Relaxed surfaces of ScC3Nb2TiN (P4/nmm)

Miller indices refer to the conventional cell with roughly a = 3.1 Å, c = 17.9 Å. A slab's termination, or an adsorbate's site, needn't be the most stable one. Unless it was free, the lattice is the bulk crystal's, which may come from another functional.

A (001) slab (6 C, 2 N, 4 Nb, 2 Sc and 2 Ti atoms), relaxed in RPBE:
16
Lattice="3.1647 0 0 0 3.1647 0 0 0 30.5872" pbc="T T F"
N 0.791 0.791 7.506
Sc 2.374 2.374 7.501
Ti 0.791 0.791 9.671
C 2.374 2.374 9.7
C 0.791 0.791 11.879
Nb 2.374 2.374 11.887
Nb 0.791 0.791 14.15
C 2.374 2.374 14.171
C 0.791 0.791 16.416
Nb 2.374 2.374 16.437
Nb 0.791 0.791 18.7
C 2.374 2.374 18.709
C 0.791 0.791 20.888
Ti 2.374 2.374 20.916
Sc 0.791 0.791 23.086
N 2.374 2.374 23.082

A (001) slab with O added as an adsorbate (24 C, 8 N, 16 Nb, 1 O, 8 Sc and 8 Ti atoms), relaxed in RPBE with the first 32 atoms held:
65
Lattice="6.3294 0 0 0 6.3294 0 0 0 30.5872" pbc="T T F"
N 0.791 0.791 6.256
N 3.956 0.791 6.256
Sc 2.374 2.374 6.251
Sc 5.538 2.374 6.251
N 0.791 3.956 6.256
N 3.956 3.956 6.256
Sc 2.374 5.538 6.251
Sc 5.538 5.538 6.251
Ti 0.791 0.791 8.421
Ti 3.956 0.791 8.421
C 2.374 2.374 8.45
C 5.538 2.374 8.45
Ti 0.791 3.956 8.421
Ti 3.956 3.956 8.421
C 2.374 5.538 8.45
C 5.538 5.538 8.45
C 0.791 0.791 10.629
C 3.956 0.791 10.629
Nb 2.374 2.374 10.637
Nb 5.538 2.374 10.637
C 0.791 3.956 10.629
C 3.956 3.956 10.629
Nb 2.374 5.538 10.637
Nb 5.538 5.538 10.637
Nb 0.791 0.791 12.9
Nb 3.956 0.791 12.9
C 2.374 2.374 12.921
C 5.538 2.374 12.921
Nb 0.791 3.956 12.9
Nb 3.956 3.956 12.9
C 2.374 5.538 12.921
C 5.538 5.538 12.921
C 0.792 0.792 15.162
C 3.955 0.792 15.162
Nb 2.374 2.374 15.187
Nb 5.538 2.375 15.171
C 0.792 3.957 15.163
C 3.956 3.957 15.163
Nb 2.374 5.539 15.16
Nb 5.538 5.541 15.189
Nb 0.791 0.786 17.437
Nb 3.956 0.786 17.437
C 5.538 2.371 17.449
Nb 0.79 3.958 17.438
Nb 3.957 3.958 17.438
C 2.374 5.538 17.444
C 2.374 2.377 17.457
C 5.538 5.536 17.458
C 0.786 0.791 19.634
C 3.961 0.791 19.634
Ti 2.374 2.408 19.612
C 0.791 3.947 19.642
C 3.956 3.947 19.642
Ti 5.538 5.517 19.623
Ti 5.538 2.368 19.676
Ti 2.374 5.54 19.697
N 2.374 5.581 21.728
Sc 0.753 0.734 21.825
Sc 3.994 0.734 21.825
N 5.538 2.355 21.805
N 2.374 2.262 21.881
Sc 0.791 3.942 21.905
Sc 3.956 3.942 21.905
N 5.538 5.497 21.894
O 2.374 3.112 23.112

A (001) slab with O added as an adsorbate (24 C, 8 N, 16 Nb, 1 O, 8 Sc and 8 Ti atoms), relaxed in RPBE with the first 32 atoms held:
65
Lattice="6.3294 0 0 0 6.3294 0 0 0 30.5872" pbc="T T F"
N 0.791 0.791 6.256
N 3.956 0.791 6.256
Sc 2.374 2.374 6.251
Sc 5.538 2.374 6.251
N 0.791 3.956 6.256
N 3.956 3.956 6.256
Sc 2.374 5.538 6.251
Sc 5.538 5.538 6.251
Ti 0.791 0.791 8.421
Ti 3.956 0.791 8.421
C 2.374 2.374 8.45
C 5.538 2.374 8.45
Ti 0.791 3.956 8.421
Ti 3.956 3.956 8.421
C 2.374 5.538 8.45
C 5.538 5.538 8.45
C 0.791 0.791 10.629
C 3.956 0.791 10.629
Nb 2.374 2.374 10.637
Nb 5.538 2.374 10.637
C 0.791 3.956 10.629
C 3.956 3.956 10.629
Nb 2.374 5.538 10.637
Nb 5.538 5.538 10.637
Nb 0.791 0.791 12.9
Nb 3.956 0.791 12.9
C 2.374 2.374 12.921
C 5.538 2.374 12.921
Nb 0.791 3.956 12.9
Nb 3.956 3.956 12.9
C 2.374 5.538 12.921
C 5.538 5.538 12.921
Nb 2.373 2.374 15.144
Nb 5.539 2.374 15.144
Nb 2.373 5.538 15.144
Nb 5.538 5.538 15.144
C 0.791 0.791 15.179
C 3.956 0.792 15.174
C 0.791 3.956 15.179
C 3.956 3.955 15.174
C 2.377 5.538 17.435
C 5.534 5.538 17.435
Nb 0.791 0.8 17.454
Nb 3.956 0.793 17.471
C 2.371 2.374 17.451
C 5.541 2.374 17.451
Nb 0.791 3.947 17.454
Nb 3.956 3.954 17.471
C 0.791 0.788 19.644
C 3.956 0.829 19.618
C 3.956 3.918 19.618
C 0.791 3.959 19.644
Ti 2.343 5.538 19.713
Ti 5.569 5.538 19.713
Ti 2.342 2.374 19.775
Ti 5.57 2.374 19.775
N 2.505 5.538 21.627
N 5.406 5.538 21.627
Sc 3.956 0.797 21.839
N 2.382 2.374 21.813
N 5.529 2.374 21.813
Sc 3.956 3.95 21.839
Sc 0.791 0.663 22.135
Sc 0.791 4.084 22.135
O 0.791 5.538 23.499
